Relaxed crystal structures

Cr2OsN4 (Fd-3m), relaxed in r2SCAN:
{"group": "Fd-3m", "origin": 2, "cell": {"a": 8.319}, "sites": [["Os", "8a", 0.125, 0.125, 0.125], ["Cr", "16d", 0.5, 0.5, 0.5], ["N", "32e", 0.2543, 0.2543, 0.2543]]}
